Relaxed structures: BaAl2Ti2O8

One point defect at a time was put into BaAl2Ti2O8: O vacancy (3-fold site); Ti-on-Al antisite; Ti vacancy. The perfect cell has 26 atoms. Its lattice was held, and the atoms relaxed.

A neutral O vacancy (3-fold site) in BaAl2Ti2O8 (P-3), 26-atom cell, relaxed in r2SCAN:
25
Lattice="5.5425 0 0 -2.7712 4.7999 0 0 0 15.9904" pbc="T T T"
Ba 0.109 0.096 0.009
O 1.193 2.356 1.538
O -0.206 4.716 1.537
Al -0.303 3.064 2.231
Ti 2.636 1.562 2.288
O 2.687 1.591 4.036
O -0.052 3.205 3.965
Ti -0.037 3.217 5.72
Al 2.725 1.611 5.773
O 3.235 0.046 6.399
O 1.118 1.965 6.4
O 3.836 2.839 6.373
Ba -0.002 0.024 7.989
O 2.292 0.019 9.627
O -1.077 2.029 9.602
O 1.644 2.903 9.623
Al 0.029 3.246 10.237
Ti 2.807 1.65 10.275
O 2.855 1.669 12.034
O 0.044 3.238 11.976
Ti 0.093 3.243 13.73
Al 2.874 1.647 13.765
O 3.405 0.074 14.365
O 1.245 1.966 14.366
O -1.569 2.87 14.424

A neutral O vacancy (3-fold site) in BaAl2Ti2O8 (P-3), 26-atom cell, relaxed in PBEsol:
25
Lattice="5.5251 0 0 -2.7626 4.7849 0 0 0 15.926" pbc="T T T"
Ba 0.141 0.121 0
O 1.142 2.306 1.521
O -0.242 4.681 1.52
Al -0.358 3.022 2.221
Ti 2.593 1.537 2.266
O 2.67 1.583 4.008
O -0.071 3.183 3.958
Ti -0.043 3.202 5.709
Al 2.713 1.602 5.753
O 3.249 0.039 6.38
O 1.094 1.932 6.382
O 3.808 2.85 6.36
Ba -0.002 0.026 7.955
O 2.263 0.028 9.58
O -1.057 2.005 9.551
O 1.66 2.921 9.574
Ti 2.805 1.651 10.221
Al 0.035 3.242 10.193
O 0.057 3.237 11.939
O 2.863 1.677 11.976
Al 2.892 1.657 13.714
Ti 0.118 3.247 13.688
O 3.446 0.086 14.316
O 1.253 1.954 14.317
O -1.546 2.896 14.381

A neutral O vacancy (3-fold site) in BaAl2Ti2O8 (P-3), 26-atom cell, relaxed in r2SCAN+D3(BJ):
25
Lattice="5.5278 0 0 -2.7639 4.7873 0 0 0 15.916" pbc="T T T"
Ba 0.084 0.078 0.025
O 1.213 2.373 1.513
O -0.181 4.718 1.512
Al -0.285 3.069 2.207
Ti 2.649 1.574 2.266
O -0.037 3.208 3.939
O 2.692 1.596 4.013
Al 2.726 1.615 5.748
Ti -0.028 3.217 5.694
O 3.831 2.846 6.345
O 3.242 0.054 6.374
O 1.12 1.962 6.374
Ba -0.001 0.026 7.953
O -1.08 2.015 9.549
O 2.27 0.015 9.578
O 1.634 2.898 9.575
Ti 2.792 1.642 10.225
Al 0.019 3.233 10.187
O 0.028 3.219 11.924
O 2.84 1.658 11.983
Al 2.854 1.628 13.712
Ti 0.079 3.218 13.676
O 3.396 0.058 14.305
O 1.223 1.934 14.306
O -1.582 2.854 14.375

A neutral Ti-on-Al antisite in BaAl2Ti2O8 (P-3), 26-atom cell, spin-polarized, relaxed in r2SCAN:
26
Lattice="5.5425 0 0 -2.7712 4.7999 0 0 0 15.9904" pbc="T T T"
O 2.107 0.01 1.57
O 4.48 1.82 1.57
O 1.726 2.97 1.57
Ti 0 3.2 2.195
Ti 2.771 1.6 2.319
O 0 3.2 4.025
O 2.771 1.6 4.085
Al 2.771 1.6 5.818
Ti 0 3.2 5.806
O 3.286 0.037 6.446
O 1.16 1.936 6.446
O 3.867 2.827 6.446
Ba 0 0 8.001
O -1.108 1.979 9.594
O 1.612 2.851 9.594
O -0.504 4.771 9.594
Ti 2.771 1.6 10.246
Al 0 3.2 10.203
O 0 3.2 11.937
O 2.771 1.6 12.006
Al 2.771 1.6 13.734
Ti 0 3.2 13.689
O 3.24 0.029 14.367
O 1.176 1.979 14.367
O 3.897 2.792 14.367
Ba 0 0 15.876

A neutral Ti-on-Al antisite in BaAl2Ti2O8 (P-3), 26-atom cell, spin-polarized, relaxed in PBEsol:
26
Lattice="5.5251 0 0 -2.7626 4.7849 0 0 0 15.926" pbc="T T T"
O 2.095 0.008 1.555
O 4.471 1.81 1.555
O 1.722 2.967 1.555
Ti 0 3.19 2.184
Ti 2.763 1.595 2.296
O 0 3.19 4.006
O 2.763 1.595 4.055
Al 2.763 1.595 5.796
Ti 0 3.19 5.787
O 3.304 0.034 6.424
O 1.14 1.907 6.424
O 3.844 2.844 6.424
Ba 0 0 7.967
O -1.094 1.948 9.546
O 1.622 2.863 9.546
O -0.528 4.758 9.546
Ti 2.763 1.595 10.195
Al 0 3.19 10.161
O 0 3.19 11.902
O 2.763 1.595 11.95
Al 2.763 1.595 13.684
Ti 0 3.19 13.65
O 3.263 0.026 14.322
O 1.154 1.946 14.322
O 3.871 2.813 14.322
Ba 0 0 15.825

A neutral Ti-on-Al antisite in BaAl2Ti2O8 (P-3), 26-atom cell, spin-polarized, relaxed in r2SCAN+D3(BJ):
26
Lattice="5.5278 0 0 -2.7639 4.7873 0 0 0 15.916" pbc="T T T"
O 2.094 0.01 1.555
O 4.472 1.809 1.555
O 1.726 2.968 1.555
Ti 0 3.192 2.179
Ti 2.764 1.596 2.302
O 0 3.192 4.006
O 2.764 1.596 4.067
Al 2.764 1.596 5.797
Ti 0 3.192 5.785
O 3.282 0.037 6.426
O 1.155 1.926 6.426
O 3.855 2.824 6.426
Ba 0 0 7.963
O -1.102 1.968 9.54
O 1.611 2.849 9.54
O -0.509 4.758 9.54
Al 0 3.192 10.148
Ti 2.764 1.596 10.193
O 0 3.192 11.879
O 2.764 1.596 11.951
Ti 0 3.192 13.63
Al 2.764 1.596 13.676
O 3.234 0.029 14.31
O 1.172 1.972 14.31
O 3.886 2.787 14.31
Ba 0 0 15.797

A neutral Ti vacancy in BaAl2Ti2O8 (P-3), 26-atom cell, spin-polarized, relaxed in r2SCAN:
25
Lattice="5.5425 0 0 -2.7712 4.7999 0 0 0 15.9904" pbc="T T T"
O -1.101 1.983 1.52
O 1.604 2.855 1.52
O -0.503 4.762 1.52
Ti 2.771 1.6 2.137
Al 0 3.2 2.161
O 2.771 1.6 3.893
O 0 3.2 3.936
Al 2.771 1.6 5.587
O 3.353 0.236 6.534
O 1.299 1.778 6.534
O 3.661 2.785 6.534
Ba 0 0 8.071
O -1.105 1.974 9.654
O 1.614 2.856 9.654
O -0.509 4.77 9.654
Ti 2.771 1.6 10.293
Al 0 3.2 10.251
O 0 3.2 11.99
O 2.771 1.6 12.053
Ti 0 3.2 13.737
Al 2.771 1.6 13.774
O 3.263 0.032 14.405
O 1.167 1.959 14.405
O 3.884 2.81 14.405
Ba 0 0 15.911

A neutral Ti vacancy in BaAl2Ti2O8 (P-3), 26-atom cell, spin-polarized, relaxed in PBEsol:
25
Lattice="5.5251 0 0 -2.7626 4.7849 0 0 0 15.926" pbc="T T T"
O -1.09 1.956 1.464
O 1.614 2.863 1.464
O -0.524 4.751 1.464
Ti 2.763 1.595 2.077
Al 0 3.19 2.115
O 2.763 1.595 3.835
O 0 3.19 3.884
Al 2.763 1.595 5.53
O 3.359 0.331 6.59
O 1.37 1.71 6.59
O 3.559 2.743 6.59
Ba 0 0 8.078
O -1.086 1.94 9.621
O 1.625 2.875 9.621
O -0.54 4.755 9.621
Ti 2.763 1.595 10.24
Al 0 3.19 10.218
O 2.763 1.595 11.996
O 0 3.19 11.961
Al 2.763 1.595 13.721
Ti 0 3.19 13.702
O 3.28 0.03 14.358
O 1.149 1.929 14.358
O 3.859 2.825 14.358
Ba 0 0 15.828

A neutral Ti vacancy in BaAl2Ti2O8 (P-3), 26-atom cell, spin-polarized, relaxed in r2SCAN+D3(BJ):
25
Lattice="5.5278 0 0 -2.7639 4.7873 0 0 0 15.916" pbc="T T T"
O -1.091 1.97 1.519
O 1.603 2.858 1.519
O -0.513 4.747 1.519
Ti 2.764 1.596 2.129
Al 0 3.192 2.164
O 2.764 1.596 3.883
O 0 3.192 3.94
Al 2.764 1.596 5.574
O 3.304 0.209 6.511
O 1.293 1.821 6.511
O 3.695 2.757 6.511
Ba 0 0 8.004
O -1.095 1.955 9.595
O 1.618 2.862 9.595
O -0.523 4.758 9.595
Ti 2.764 1.596 10.232
Al 0 3.192 10.188
O 0 3.192 11.926
O 2.764 1.596 11.991
Al 2.764 1.596 13.71
Ti 0 3.192 13.672
O 3.259 0.032 14.343
O 1.162 1.949 14.343
O 3.871 2.806 14.343
Ba 0 0 15.838
